Relaxed point defects in PCu3S2Se2 (Fmm2)

Each is one defect in a periodic cell, named by the atoms that it adds and removes. Nearby atoms may have rearranged, and its site needn't be the most stable one. Unless it was free, the lattice is the bulk crystal's, which may come from another functional.

S in place of one P atom (Cu18P5S13Se12, charge +1, atomic moments summing to 1.6 μB), relaxed in r2SCAN:
48
Lattice="-3.7419 7.6146 5.2598 -3.7419 7.6146 -5.2598 -7.4837 -7.6146 0" pbc="T T T"
S -9.267 0.018 -3.973
S -9.2 3.792 -4.034
S -5.767 3.81 -4.012
S -5.869 7.603 -3.765
Cu -9.338 -1.871 -2.805
Cu -9.316 1.883 -2.791
Cu -5.628 1.914 -2.797
Cu -9.362 5.681 -2.798
Cu -5.699 5.686 -2.759
Cu -5.683 9.524 -2.764
Se -7.476 -1.836 -1.316
Se -7.472 1.843 -1.28
Se -11.247 1.981 -1.348
Se -3.742 1.951 -1.338
Se -3.758 5.616 -1.341
Se -11.237 5.654 -1.31
Se -7.546 5.755 -1.256
Se -7.535 9.488 -1.235
S -14.748 7.615 -0.083
Cu -7.466 -3.834 0.048
P -7.515 -0.018 0.002
P -11.22 3.809 -0.015
P -3.711 3.778 -0.026
P -7.474 7.622 0.02
Cu -3.771 7.606 0.05
P -11.213 11.421 -0.005
Cu -3.84 0.027 0.149
Cu -7.467 3.788 0.145
Cu -11.128 7.63 0.095
Cu -7.481 11.507 0.094
S -9.249 -0.031 1.204
S -5.822 -0.021 1.245
S -12.941 3.811 1.235
S -9.507 3.844 1.23
S -5.428 3.768 1.239
S -1.985 3.775 1.204
S -5.75 7.624 1.237
S -9.178 7.616 1.261
Cu -9.34 -1.959 2.413
Cu -9.305 1.911 2.361
Cu -5.637 5.675 2.419
Cu -5.609 1.863 2.453
Cu -9.323 5.714 2.468
Cu -5.568 9.526 2.465
Se -3.731 5.729 3.833
Se -11.142 1.872 3.861
Se -7.498 1.973 3.927
Se -7.48 5.654 3.967

S in place of one P atom (Cu18P5S13Se12, charge +2, atomic moments summing to 0.8 μB), relaxed in r2SCAN:
48
Lattice="-3.7419 7.6146 5.2598 -3.7419 7.6146 -5.2598 -7.4837 -7.6146 0" pbc="T T T"
P -7.482 3.799 -5.255
S -9.211 3.785 -4.022
S -5.75 3.805 -4.016
S -9.261 0.007 -3.866
S -5.71 7.59 -3.847
Cu -9.337 -1.901 -2.778
Cu -9.311 1.884 -2.767
Cu -5.628 1.906 -2.802
Cu -9.364 5.685 -2.802
Cu -5.673 5.699 -2.783
Cu -5.664 9.483 -2.787
Se -7.467 -1.848 -1.301
Se -7.454 1.837 -1.274
Se -3.745 1.944 -1.33
Se -11.244 1.991 -1.332
Se -3.754 5.62 -1.314
Se -11.246 5.664 -1.321
Se -7.525 5.771 -1.301
Se -7.519 9.484 -1.284
P -7.487 -0.02 0.013
P -11.22 3.824 -0.021
P -3.726 3.776 -0.019
P -7.467 7.633 0.009
Cu -7.487 -3.844 0.058
Cu -7.474 3.82 0.109
Cu -11.188 7.609 0.124
Cu -3.753 7.622 0.079
Cu -7.483 11.488 0.075
Cu -3.781 0.005 0.159
S -9.225 -0.013 1.216
S -12.945 3.816 1.222
S -5.451 3.77 1.232
S -2.002 3.776 1.222
S -9.491 3.855 1.221
S -9.186 7.611 1.242
S -5.756 7.623 1.234
S -5.784 -0.004 1.262
Cu -9.344 -1.943 2.406
Cu -9.318 1.936 2.378
Cu -5.649 5.674 2.418
Cu -5.588 9.532 2.448
Cu -5.652 1.886 2.48
Cu -9.326 5.717 2.472
Se -3.756 5.74 3.827
Se -11.187 1.874 3.851
Se -7.523 1.963 3.955
Se -7.478 5.643 3.972
S -11.112 -0.012 5.116

Se in place of one Cu atom (Cu17P6S12Se13, charge +3), loosely relaxed in r2SCAN:
48
Lattice="-3.7419 7.6146 5.2598 -3.7419 7.6146 -5.2598 -7.4837 -7.6146 0" pbc="T T T"
S -9.144 4.129 -4.223
S -9.532 -0.122 -4.115
S -5.494 7.581 -4.056
S -5.744 3.804 -4.031
Se -9.902 1.88 -3.149
Cu -5.737 1.895 -2.751
Cu -5.624 5.691 -2.824
Cu -5.528 9.47 -2.786
Cu -9.381 -1.881 -2.719
Cu -9.286 5.813 -2.73
Se -7.47 -1.765 -1.332
Se -3.792 1.948 -1.34
Se -11.206 5.613 -1.3
Se -3.78 5.618 -1.27
Se -7.451 5.785 -1.262
Se -7.45 9.468 -1.307
Se -7.517 1.834 -1.212
Se -11.374 1.846 -1.03
Cu -7.467 -3.81 0.006
P -3.739 3.755 -0.002
P -7.456 7.642 0.018
P -7.434 0.008 0.051
Cu -3.76 -0.009 0.063
Cu -7.495 3.794 0.145
P -11.207 3.856 0.116
Cu -11.184 7.584 0.107
Cu -7.48 11.43 0.107
Cu -3.693 7.433 0.288
S -5.713 0.034 1.25
S -5.44 3.746 1.236
S -1.987 3.759 1.209
S -9.174 7.644 1.24
S -9.149 -0.033 1.304
S -9.505 3.846 1.319
S -12.963 3.858 1.269
S -5.767 7.685 1.281
Cu -5.558 5.704 2.309
Cu -9.303 -1.988 2.428
Cu -9.288 1.902 2.44
Cu -5.564 1.879 2.533
Cu -9.303 5.764 2.478
Cu -5.642 9.582 2.523
Se -11.216 1.829 3.901
Se -7.38 5.7 3.854
Se -3.745 5.739 3.879
Se -7.487 1.975 3.974
P -3.881 7.561 5.117
P -7.378 3.895 5.173

Se in place of one Cu atom (Cu17P6S12Se13, charge +1), relaxed in r2SCAN:
48
Lattice="-3.7419 7.6146 5.2598 -3.7419 7.6146 -5.2598 -7.4837 -7.6146 0" pbc="T T T"
S -9.556 0.074 -4.011
S -9.207 3.825 -4.031
S -5.776 3.804 -4.048
S -5.448 7.635 -4.024
Cu -5.679 5.722 -2.867
Cu -9.286 -1.804 -2.794
Cu -5.651 1.901 -2.797
Cu -9.408 1.961 -2.773
Cu -9.267 5.741 -2.804
Cu -5.497 9.495 -2.74
Se -3.72 1.878 -1.353
Se -3.756 5.401 -1.381
Se -7.471 -1.818 -1.273
Se -7.488 1.848 -1.302
Se -11.199 5.743 -1.345
Se -7.461 5.812 -1.254
Se -7.455 9.482 -1.271
Se -11.197 2.076 -1.209
Cu -3.637 -0.108 0.019
P -7.337 0.036 0.03
P -11.19 3.928 -0.042
Cu -11.367 7.676 0.049
P -7.712 7.676 0.014
Cu -7.482 -3.842 0.077
P -3.685 3.579 0.072
Cu -7.489 3.799 0.108
Cu -7.48 11.492 0.109
Se -4.226 6.971 0.303
S -8.978 0.007 1.246
S -5.587 0.016 1.211
S -5.443 3.68 1.214
S -12.936 3.924 1.217
S -9.509 3.906 1.237
S -9.431 7.633 1.208
S -1.983 3.763 1.276
S -6.3 7.748 1.585
Cu -5.394 5.737 2.111
Cu -9.31 1.943 2.329
Cu -9.293 -1.92 2.425
Cu -5.534 9.661 2.442
Cu -5.572 1.844 2.522
Cu -9.354 5.763 2.522
Se -7.36 5.581 3.833
Se -11.167 1.838 3.904
Se -7.514 2.006 3.909
Se -3.732 5.808 3.918
P -7.501 3.822 5.236
P -3.752 7.619 5.23

Se in place of one Cu atom (Cu17P6S12Se13, charge +2, atomic moments summing to 0.8 μB), loosely relaxed in r2SCAN:
48
Lattice="-3.7419 7.6146 5.2598 -3.7419 7.6146 -5.2598 -7.4837 -7.6146 0" pbc="T T T"
S -9.113 4.197 -4.262
S -9.549 -0.087 -4.119
S -5.712 3.798 -4.018
S -5.489 7.564 -4.043
Se -9.936 1.998 -3.252
Cu -5.575 5.678 -2.804
Cu -5.553 9.457 -2.791
Cu -9.338 -1.836 -2.724
Cu -5.743 1.896 -2.745
Cu -9.267 5.816 -2.712
Se -7.468 -1.806 -1.283
Se -3.805 1.974 -1.33
Se -11.191 5.61 -1.291
Se -3.739 5.632 -1.263
Se -7.435 5.767 -1.252
Se -7.482 9.433 -1.316
Se -7.568 1.776 -1.235
Se -11.358 1.872 -1.056
Cu -7.487 -3.885 0.045
P -3.743 3.767 0.005
P -7.475 7.626 0.02
P -7.428 0 0.068
Cu -3.741 0 0.059
Cu -7.493 3.746 0.129
P -11.196 3.851 0.108
Cu -11.185 7.59 0.105
Cu -7.448 11.382 0.103
Cu -3.682 7.468 0.278
S -5.454 3.769 1.225
S -2.007 3.757 1.229
S -9.134 -0.041 1.329
S -5.7 0.036 1.262
S -9.491 3.845 1.313
S -12.951 3.886 1.276
S -9.191 7.624 1.259
S -5.766 7.694 1.268
Cu -5.555 5.731 2.309
Cu -9.288 -1.993 2.446
Cu -9.313 1.909 2.444
Cu -5.615 1.906 2.502
Cu -9.325 5.751 2.504
Cu -5.684 9.603 2.482
Se -11.25 1.786 3.877
Se -7.373 5.7 3.857
Se -3.748 5.706 3.885
Se -7.501 1.987 3.985
P -3.877 7.534 5.124
P -7.346 3.894 5.183

Se in place of one P atom (Cu18P5S12Se13, charge +1), relaxed in r2SCAN:
48
Lattice="-3.7419 7.6146 5.2598 -3.7419 7.6146 -5.2598 -7.4837 -7.6146 0" pbc="T T T"
S -9.191 3.795 -4.009
S -5.766 3.807 -4.005
S -9.236 -0.026 -3.822
S -5.733 7.592 -3.819
Cu -9.304 1.898 -2.773
Cu -5.633 1.905 -2.8
Cu -9.348 5.697 -2.804
Cu -5.672 5.681 -2.751
Cu -5.697 9.51 -2.753
Cu -9.341 -1.972 -2.749
Se -7.456 -1.821 -1.295
Se -7.46 1.851 -1.262
Se -11.246 2 -1.341
Se -3.74 1.952 -1.336
Se -3.756 5.611 -1.3
Se -11.239 5.653 -1.33
Se -7.529 5.766 -1.279
Se -7.541 9.451 -1.263
P -7.478 -0.002 0.01
P -11.235 3.824 -0.032
P -3.723 3.767 -0.014
P -7.471 7.617 0.03
P -11.227 11.412 -0.002
Cu -7.448 -3.795 0.069
Cu -11.22 0.015 0.071
Cu -3.788 -0.001 0.132
Cu -7.475 3.82 0.112
Cu -11.178 7.605 0.124
Cu -7.518 11.454 0.066
S -9.221 0 1.207
S -12.972 3.813 1.193
S -5.449 3.757 1.226
S -1.982 3.764 1.205
S -9.493 3.868 1.2
S -5.746 7.617 1.237
S -5.778 0.003 1.255
S -9.187 7.609 1.254
Cu -9.321 1.945 2.342
Cu -9.313 -1.938 2.362
Cu -5.641 5.67 2.405
Cu -5.588 9.537 2.424
Cu -5.653 1.887 2.479
Cu -9.329 5.709 2.469
Se -11.188 2.018 3.786
Se -3.739 5.645 3.779
Se -7.527 1.962 3.956
Se -7.478 5.636 3.963
Se -11.153 -0.003 5.216

Cu in place of one S atom (Cu19P6S11Se12, charge +1), loosely relaxed in r2SCAN:
48
Lattice="-3.7419 7.6146 5.2598 -3.7419 7.6146 -5.2598 -7.4837 -7.6146 0" pbc="T T T"
P -11.192 0.008 -5.203
P -7.483 3.819 -5.249
S -9.28 3.837 -4.074
Cu -9.339 0.033 -3.979
S -5.783 3.798 -4.022
S -5.498 7.612 -4.032
Cu -5.55 1.893 -2.852
Cu -5.661 9.51 -2.852
Cu -9.422 5.684 -2.759
Cu -5.63 5.713 -2.842
Cu -9.321 -2.136 -2.67
Cu -9.268 2.205 -2.606
Se -7.455 -1.785 -1.368
Se -11.27 1.981 -1.36
Se -7.403 1.818 -1.302
Se -3.754 1.971 -1.292
Se -3.771 5.641 -1.343
Se -11.31 5.683 -1.264
Se -7.504 5.777 -1.343
Se -7.49 9.458 -1.301
Cu -7.532 -3.783 0
Cu -11.148 -0.001 0.04
P -7.495 -0.005 0.035
P -11.207 3.811 0
P -3.748 3.793 0.001
Cu -10.881 7.644 -0.035
P -7.404 7.608 -0.032
Cu -3.786 0 0.107
Cu -7.467 3.817 0.086
Cu -7.482 11.464 0.052
S -9.216 -0.026 1.25
S -12.961 3.786 1.199
S -9.498 3.777 1.223
S -5.475 3.76 1.243
S -2.033 3.831 1.217
S -5.702 7.628 1.187
S -5.793 0.008 1.271
S -9.082 7.579 1.263
Cu -9.281 5.653 2.426
Cu -5.651 5.702 2.361
Cu -5.676 9.522 2.428
Cu -9.452 -1.925 2.48
Cu -9.456 1.871 2.457
Cu -5.658 1.894 2.54
Se -11.31 1.823 3.945
Se -3.826 5.816 3.945
Se -7.59 1.951 3.979
Se -7.477 5.631 3.962

Cu in place of one S atom (Cu19P6S11Se12, charge -1), loosely relaxed in r2SCAN:
48
Lattice="-3.7419 7.6146 5.2598 -3.7419 7.6146 -5.2598 -7.4837 -7.6146 0" pbc="T T T"
P -7.504 3.812 -5.19
S -5.735 7.678 -4.207
S -9.29 3.813 -4.012
S -5.78 3.838 -3.97
Cu -10.26 0.012 -3.388
Cu -5.508 5.809 -2.936
Cu -5.599 9.466 -2.862
Cu -5.544 1.914 -2.845
Cu -9.069 -2.148 -2.678
Cu -9.373 5.646 -2.672
Cu -9.267 2.217 -2.516
Se -3.532 6.202 -1.714
Se -7.383 1.777 -1.267
Se -11.268 1.971 -1.319
Se -3.783 2.044 -1.288
Se -11.32 5.71 -1.267
Se -7.377 5.743 -1.321
Se -7.47 9.408 -1.282
Se -7.331 -1.875 -1.219
Cu -10.674 7.655 -0.127
Cu -3.991 0.045 0.006
P -0.133 0.096 -0.007
P -11.238 3.841 -0.028
P -7.356 7.565 0.005
Cu -7.551 11.439 0.049
Cu -7.623 -3.877 0.11
P -7.511 -0.037 0.075
Cu -7.436 3.794 0.137
P -3.95 3.912 0.063
Cu -11.192 0.017 0.163
S -12.984 3.84 1.151
S -9.5 3.804 1.191
S -9.225 -0.051 1.291
S -5.819 -0.054 1.322
S -2.134 3.774 1.264
S -9.028 7.57 1.309
S -5.688 7.573 1.275
S -5.579 3.564 1.439
Cu -9.494 1.882 2.378
Cu -9.265 5.636 2.43
Cu -5.614 5.602 2.385
Cu -5.718 9.566 2.373
Cu -9.464 -1.972 2.473
Cu -5.749 1.711 2.739
Se -11.359 1.884 3.85
Se -3.837 5.837 3.943
Se -7.473 5.586 3.994
Se -7.722 1.917 4.065

Cu in place of one S atom (Cu19P6S11Se12, charge -3), loosely relaxed in r2SCAN:
48
Lattice="-3.7419 7.6146 5.2598 -3.7419 7.6146 -5.2598 -7.4837 -7.6146 0" pbc="T T T"
S -5.832 7.488 -4.181
S -5.784 3.822 -4.046
S -9.141 3.679 -3.927
Cu -10 0.162 -3.814
Cu -8.46 -1.407 -3.088
Cu -8.452 1.605 -2.97
Cu -5.418 9.397 -2.965
Cu -5.857 1.902 -2.806
Cu -5.574 5.708 -2.777
Cu -9.45 5.581 -2.687
Se -10.821 1.385 -1.952
Se -3.888 1.948 -1.345
Se -3.683 5.554 -1.303
Se -7.483 5.833 -1.264
Se -7.308 9.504 -1.294
Se -11.304 5.723 -1.17
Se -7.518 -1.885 -0.999
Se -7.418 1.916 -0.918
P -3.775 -3.789 -0.01
Cu -4.024 -0.093 -0.026
P -0.263 -0.096 -0.029
Cu -11.143 0 -0.046
P -11.47 3.72 -0.014
P -3.81 3.775 0.009
P -7.415 7.698 0.032
P -7.503 0.002 0.196
Cu -7.456 11.491 0.157
Cu -7.502 -4.064 0.273
Cu -7.594 4.049 0.351
Cu -11.44 7.701 0.413
S -9.23 7.669 1.209
S -5.635 7.766 1.171
S -9.285 -0.007 1.334
S -5.499 3.761 1.311
S -2.083 3.775 1.328
S -9.681 3.859 1.286
S -5.775 -0.046 1.415
S -13.022 4.177 1.41
Cu -5.718 5.815 2.311
Cu -9.641 5.805 2.414
Cu -5.738 9.717 2.404
Cu -9.425 1.95 2.476
Cu -9.389 -1.924 2.563
Cu -5.556 1.883 2.627
Se -7.631 5.569 3.817
Se -3.934 5.742 3.845
Se -11.38 1.789 3.901
Se -7.553 1.934 3.999

Cu in place of one S atom (Cu19P6S11Se12, charge -2, atomic moments summing to 0.8 μB), loosely relaxed in r2SCAN:
48
Lattice="-3.7419 7.6146 5.2598 -3.7419 7.6146 -5.2598 -7.4837 -7.6146 0" pbc="T T T"
S -5.868 7.499 -4.158
S -5.787 3.824 -4.046
Cu -9.95 0.107 -3.859
S -9.16 3.697 -3.948
Cu -8.446 -1.482 -3.09
Cu -8.538 1.649 -2.96
Cu -5.509 9.425 -2.967
Cu -5.866 1.898 -2.805
Cu -5.592 5.703 -2.775
Cu -9.453 5.584 -2.691
Se -10.9 1.368 -2.005
Se -3.884 1.96 -1.359
Se -3.676 5.537 -1.339
Se -7.492 5.835 -1.27
Se -7.34 9.507 -1.273
Se -11.299 5.716 -1.166
Se -7.514 -1.885 -1
Se -7.437 1.927 -0.939
Cu -11.143 -0.011 -0.072
P -3.772 -3.795 -0.007
P -0.316 -0.077 -0.008
Cu -4.049 -0.037 -0.007
P -11.348 3.721 -0.025
P -3.81 3.779 -0.009
P -7.417 7.686 0.032
P -7.517 0.014 0.185
Cu -7.45 11.494 0.15
Cu -7.521 -4.038 0.265
Cu -7.569 4.062 0.35
Cu -11.415 7.7 0.464
S -9.19 7.655 1.231
S -5.641 7.745 1.173
S -9.296 0 1.322
S -5.488 3.752 1.299
S -2.097 3.798 1.312
S -9.636 3.883 1.322
S -12.96 4.097 1.343
S -5.805 -0.036 1.413
Cu -5.693 5.79 2.3
Cu -5.732 9.694 2.404
Cu -9.426 1.948 2.48
Cu -9.57 5.808 2.505
Cu -9.39 -1.917 2.564
Cu -5.562 1.883 2.624
Se -11.38 1.789 3.917
Se -7.578 5.59 3.865
Se -3.922 5.766 3.869
Se -7.555 1.929 4.011

Cu in place of one Se atom (Cu19P6S12Se11, charge +1), loosely relaxed in r2SCAN:
48
Lattice="-3.7419 7.6146 5.2598 -3.7419 7.6146 -5.2598 -7.4837 -7.6146 0" pbc="T T T"
S -5.766 3.754 -4.091
S -9.573 0.04 -4.044
S -9.222 3.783 -4.006
S -5.469 7.443 -3.908
Cu -9.421 -1.848 -2.847
Cu -9.292 1.88 -2.792
Cu -5.547 1.876 -2.836
Cu -9.33 5.713 -2.81
Cu -5.62 9.38 -2.752
Cu -5.597 5.525 -2.747
Se -7.511 -1.759 -1.392
Se -7.413 1.871 -1.307
Se -11.206 1.979 -1.317
Se -11.216 5.638 -1.286
Se -3.737 5.623 -1.277
Se -7.494 5.741 -1.285
Se -7.525 9.443 -1.297
Se -3.681 1.909 -1.231
Cu -1.236 2.005 -0.468
P -7.452 0.016 -0.027
P -0.086 0.14 -0.015
P -11.235 3.805 -0.014
P -3.786 3.825 0.033
P -7.496 7.599 -0.014
Cu -11.212 0.023 0.101
Cu -11.271 7.594 0.123
Cu -7.429 11.493 0.063
Cu -3.709 -0.115 0.207
Cu -7.53 3.781 0.169
Cu -7.469 -3.421 0.279
S -9.192 -0.061 1.205
S -5.761 0.007 1.25
S -1.957 3.669 1.208
S -9.213 7.602 1.205
S -5.759 7.602 1.231
S -12.947 3.848 1.256
S -5.461 3.79 1.275
S -9.552 3.864 1.27
Cu -9.028 1.939 2.104
Cu -5.874 9.566 2.284
Cu -9.251 -2 2.393
Cu -5.712 1.883 2.51
Cu -9.311 5.743 2.468
Cu -5.546 5.72 2.471
Se -7.471 5.626 3.943
Se -3.687 5.87 3.911
Se -7.63 1.932 3.957
P -7.513 3.797 5.242

Cu in place of one Se atom (Cu19P6S12Se11, charge -1), loosely relaxed in r2SCAN:
48
Lattice="-3.7419 7.6146 5.2598 -3.7419 7.6146 -5.2598 -7.4837 -7.6146 0" pbc="T T T"
P -11.239 0.13 -5.133
S -9.217 3.742 -4.022
S -5.795 3.724 -4.03
S -9.482 -0.06 -3.935
S -5.476 7.478 -3.9
Cu -9.316 5.701 -2.875
Cu -9.287 1.856 -2.764
Cu -5.499 5.549 -2.763
Cu -9.406 -1.957 -2.729
Cu -5.433 1.828 -2.731
Cu -5.635 9.401 -2.741
Se -3.469 2.012 -1.369
Se -11.208 5.703 -1.382
Se -7.474 -1.846 -1.311
Se -7.382 1.83 -1.298
Se -11.221 2.031 -1.327
Se -7.485 5.778 -1.344
Se -7.556 9.438 -1.299
Se -3.728 5.676 -1.179
P -11.217 3.919 -0.057
P -7.411 -0.01 0.012
P -3.698 3.771 0.012
P -7.568 7.588 -0.002
Cu -11.299 7.696 0.019
Cu -7.543 11.48 0.045
Cu -3.646 0.047 0.06
Cu -7.44 3.837 0.093
Cu -7.493 -3.649 0.241
Cu -11.237 0.229 0.325
S -12.974 3.898 1.119
S -5.664 0.024 1.194
S -5.43 3.75 1.25
S -9.494 3.891 1.158
S -9.325 7.601 1.195
S -9.148 0.007 1.285
S -1.989 3.731 1.289
S -5.872 7.6 1.279
Cu -9.982 1.893 2.142
Cu -5.037 9.509 2.055
Cu -9.368 -1.944 2.44
Cu -5.753 1.875 2.531
Cu -9.324 5.723 2.464
Cu -5.543 5.67 2.462
Se -7.78 2.02 3.828
Cu -11.334 1.806 4.049
Se -7.455 5.64 3.954
Se -3.728 5.89 3.982
P -7.511 3.774 5.228

Cu in place of one Se atom (Cu19P6S12Se11, charge -3), loosely relaxed in r2SCAN:
48
Lattice="-3.7419 7.6146 5.2598 -3.7419 7.6146 -5.2598 -7.4837 -7.6146 0" pbc="T T T"
P -7.432 3.821 -5.22
P -10.995 0.145 -5.146
S -5.66 3.775 -4.072
S -5.41 7.575 -4.073
S -9.047 3.804 -3.971
S -9.355 -0.152 -3.786
Cu -9.291 5.834 -3.02
Cu -5.503 1.802 -2.807
Cu -9.193 1.862 -2.79
Cu -5.572 5.686 -2.822
Cu -5.774 9.388 -2.832
Cu -9.216 -2.11 -2.627
Se -11.268 2.02 -1.536
Se -11.167 5.704 -1.476
Se -3.565 2.159 -1.365
Se -7.554 5.817 -1.418
Se -7.717 9.318 -1.359
Se -7.428 -3.123 -1.339
Se -7.352 1.932 -1.292
Se -3.757 5.691 -1.262
P -7.268 -0.109 -0.245
P -11.286 3.855 -0.193
Cu -7.504 11.326 -0.096
Cu -11.151 0.076 0.014
Cu -3.676 0.15 0.004
Cu -7.568 3.922 0.034
P -4.034 3.891 0.121
P -7.487 7.534 0.113
Cu -11.273 7.601 0.055
Cu -8.436 -4.413 0.24
S -8.999 -0.034 1.047
S -9.59 3.647 1.02
S -12.971 3.851 0.967
S -5.671 0.197 1.178
S -9.36 7.476 1.248
S -5.74 4.084 1.372
S -2.521 3.843 1.566
Cu -10.393 1.62 1.827
S -4.967 8.19 1.829
Cu -9.36 -1.76 2.419
Cu -9.342 5.461 2.368
Cu -5.932 2.057 2.46
Cu -5.472 6.109 2.604
Cu -12.439 2.533 2.995
Se -7.86 1.999 3.945
Se -7.51 5.678 3.923
Se -3.618 5.879 4.091
Cu -10.372 2.051 4.304

Cu in place of one Se atom (Cu19P6S12Se11, charge -2, atomic moments summing to 0.8 μB), loosely relaxed in r2SCAN:
48
Lattice="-3.7419 7.6146 5.2598 -3.7419 7.6146 -5.2598 -7.4837 -7.6146 0" pbc="T T T"
P -7.447 3.816 -5.219
P -11.001 0.178 -5.14
S -5.675 3.778 -4.078
S -5.404 7.575 -4.074
S -9.071 3.803 -3.981
S -9.369 -0.147 -3.794
Cu -9.282 5.837 -3.02
Cu -5.507 1.805 -2.802
Cu -9.236 1.869 -2.78
Cu -5.574 5.685 -2.828
Cu -5.815 9.375 -2.832
Cu -9.273 -2.12 -2.65
Se -11.3 2.006 -1.528
Se -7.448 -3.113 -1.385
Se -11.134 5.698 -1.449
Se -7.55 5.826 -1.418
Se -7.732 9.323 -1.352
Se -7.376 1.922 -1.299
Se -3.575 2.165 -1.349
Se -3.774 5.699 -1.255
P -7.258 -0.105 -0.234
P -11.28 3.842 -0.197
Cu -7.514 11.34 -0.103
Cu -11.199 0.093 0.013
Cu -3.675 0.149 0.011
Cu -7.574 3.925 0.017
P -4.013 3.9 0.122
P -7.494 7.537 0.115
Cu -11.275 7.606 0.065
Cu -8.428 -4.376 0.224
S -9.007 -0.084 1.028
S -9.584 3.633 1.019
S -12.997 3.841 0.965
S -5.668 0.199 1.184
S -9.356 7.477 1.252
S -5.734 4.072 1.352
S -2.504 3.839 1.569
Cu -10.308 1.604 1.819
S -4.869 8.16 1.919
Cu -9.328 5.455 2.364
Cu -9.294 -1.789 2.451
Cu -5.93 2.059 2.457
Cu -5.464 6.086 2.644
Cu -12.435 2.564 2.923
Se -7.86 1.993 3.942
Se -7.519 5.682 3.928
Se -3.587 5.888 4.08
Cu -10.358 2.091 4.304

Cu in place of one P atom (Cu19P5S12Se12, charge -4), loosely relaxed in r2SCAN:
48
Lattice="-3.7419 7.6146 5.2598 -3.7419 7.6146 -5.2598 -7.4837 -7.6146 0" pbc="T T T"
Cu -3.765 7.601 -5.167
S -9.196 3.795 -4.019
S -5.763 3.844 -3.985
S -9.36 -0.03 -3.949
S -5.635 7.611 -3.915
Cu -9.352 1.876 -2.851
Cu -9.24 -1.906 -2.789
Cu -5.646 1.905 -2.806
Cu -9.352 5.688 -2.801
Cu -5.604 5.735 -2.753
Cu -5.734 9.491 -2.752
Se -11.273 1.997 -1.373
Se -3.748 1.961 -1.353
Se -7.501 1.834 -1.291
Se -3.694 5.626 -1.34
Se -11.249 5.662 -1.347
Se -7.521 5.736 -1.276
Se -7.439 -1.892 -1.226
Se -7.556 9.525 -1.202
P -7.493 -0.011 0.004
P -11.253 3.829 -0.017
P -3.716 3.77 -0.008
P -7.455 7.615 0.002
P -11.204 11.429 0.001
Cu -7.45 -3.938 0.06
Cu -7.513 3.775 0.098
Cu -3.762 7.622 0.053
Cu -7.526 11.571 0.058
Cu -3.76 -0.003 0.159
Cu -11.189 7.613 0.165
S -9.222 0.004 1.213
S -5.751 0 1.246
S -12.978 3.828 1.196
S -9.523 3.846 1.215
S -5.489 3.752 1.187
S -1.987 3.757 1.208
S -9.195 7.604 1.234
S -5.723 7.635 1.27
Cu -9.392 -1.93 2.385
Cu -9.369 1.916 2.414
Cu -5.534 5.677 2.373
Cu -5.533 9.547 2.449
Cu -5.624 1.888 2.459
Cu -9.312 5.711 2.481
Se -3.737 5.742 3.841
Se -11.193 1.861 3.872
Se -7.507 1.97 3.95
Se -7.428 5.648 3.939

Cu in place of one P atom (Cu19P5S12Se12, charge -3, atomic moments summing to 0.9 μB), relaxed in r2SCAN:
48
Lattice="-3.7419 7.6146 5.2598 -3.7419 7.6146 -5.2598 -7.4837 -7.6146 0" pbc="T T T"
Cu -3.769 7.585 -5.145
S -9.34 -0.009 -3.973
S -9.202 3.803 -4.018
S -5.759 3.836 -4.015
S -5.661 7.623 -3.955
Cu -9.269 -1.902 -2.821
Cu -9.359 1.885 -2.847
Cu -5.643 1.905 -2.812
Cu -9.336 5.7 -2.797
Cu -5.641 5.746 -2.783
Cu -5.729 9.473 -2.752
Se -11.257 1.983 -1.364
Se -3.745 1.974 -1.369
Se -7.503 1.835 -1.285
Se -3.717 5.627 -1.341
Se -11.231 5.656 -1.327
Se -7.507 5.739 -1.277
Se -7.463 -1.864 -1.242
Se -7.557 9.495 -1.223
Cu -7.469 -3.897 0.035
P -3.734 -3.789 0.004
P -7.498 -0.001 0.013
P -11.24 3.814 -0.02
P -3.724 3.782 -0.018
P -7.44 7.615 0.009
Cu -7.494 11.539 0.029
Cu -11.225 0.001 0.086
Cu -3.79 0.02 0.12
Cu -7.516 3.779 0.108
Cu -11.173 7.62 0.154
S -9.213 -0.019 1.249
S -5.762 0.003 1.245
S -2.003 3.746 1.201
S -12.966 3.827 1.202
S -9.514 3.836 1.24
S -5.474 3.756 1.187
S -9.177 7.597 1.232
S -5.725 7.63 1.28
Cu -9.365 -1.969 2.417
Cu -9.389 1.906 2.434
Cu -5.518 5.679 2.384
Cu -5.643 1.892 2.465
Cu -9.318 5.713 2.485
Cu -5.513 9.553 2.458
Se -11.201 1.841 3.912
Se -7.433 5.646 3.939
Se -3.723 5.75 3.857
Se -7.517 1.983 3.955

P in place of one S atom (Cu18P7S11Se12, charge -1), relaxed in r2SCAN:
48
Lattice="-3.7419 7.6146 5.2598 -3.7419 7.6146 -5.2598 -7.4837 -7.6146 0" pbc="T T T"
P -11.117 0.002 -5.186
S -5.481 7.623 -4.052
S -9.204 3.827 -4.037
S -5.758 3.817 -4.036
P -9.425 -0.002 -3.94
Cu -9.366 -1.923 -2.835
Cu -9.337 1.913 -2.843
Cu -5.64 1.895 -2.815
Cu -9.322 5.718 -2.801
Cu -5.577 5.73 -2.832
Cu -5.592 9.51 -2.804
Se -7.499 -1.837 -1.295
Se -7.488 1.837 -1.289
Se -11.211 1.99 -1.335
Se -3.768 1.992 -1.325
Se -11.226 5.627 -1.323
Se -3.728 5.636 -1.306
Se -7.472 5.786 -1.311
Se -7.484 9.443 -1.301
P -7.476 -0.007 0.002
P -11.242 3.801 -0.002
P -3.75 3.807 0.007
P -7.48 7.615 0.006
Cu -7.497 -3.834 0.085
Cu -11.214 0.019 0.088
Cu -3.736 0.007 0.078
Cu -7.482 3.811 0.103
Cu -11.26 7.614 0.1
Cu -7.469 11.463 0.055
S -9.202 -0.02 1.233
S -5.747 0.008 1.238
S -12.968 3.777 1.227
S -9.52 3.815 1.235
S -5.476 3.787 1.242
S -2.034 3.814 1.245
S -9.219 7.604 1.214
S -5.752 7.628 1.228
Cu -9.381 1.886 2.431
Cu -5.617 5.71 2.418
Cu -9.38 -1.908 2.474
Cu -5.617 1.891 2.463
Cu -9.357 5.705 2.457
Cu -5.593 9.499 2.465
Se -7.51 1.99 3.931
Se -7.486 5.641 3.937
Se -3.788 5.812 3.933
Se -11.238 1.822 3.953
P -7.483 3.811 5.254
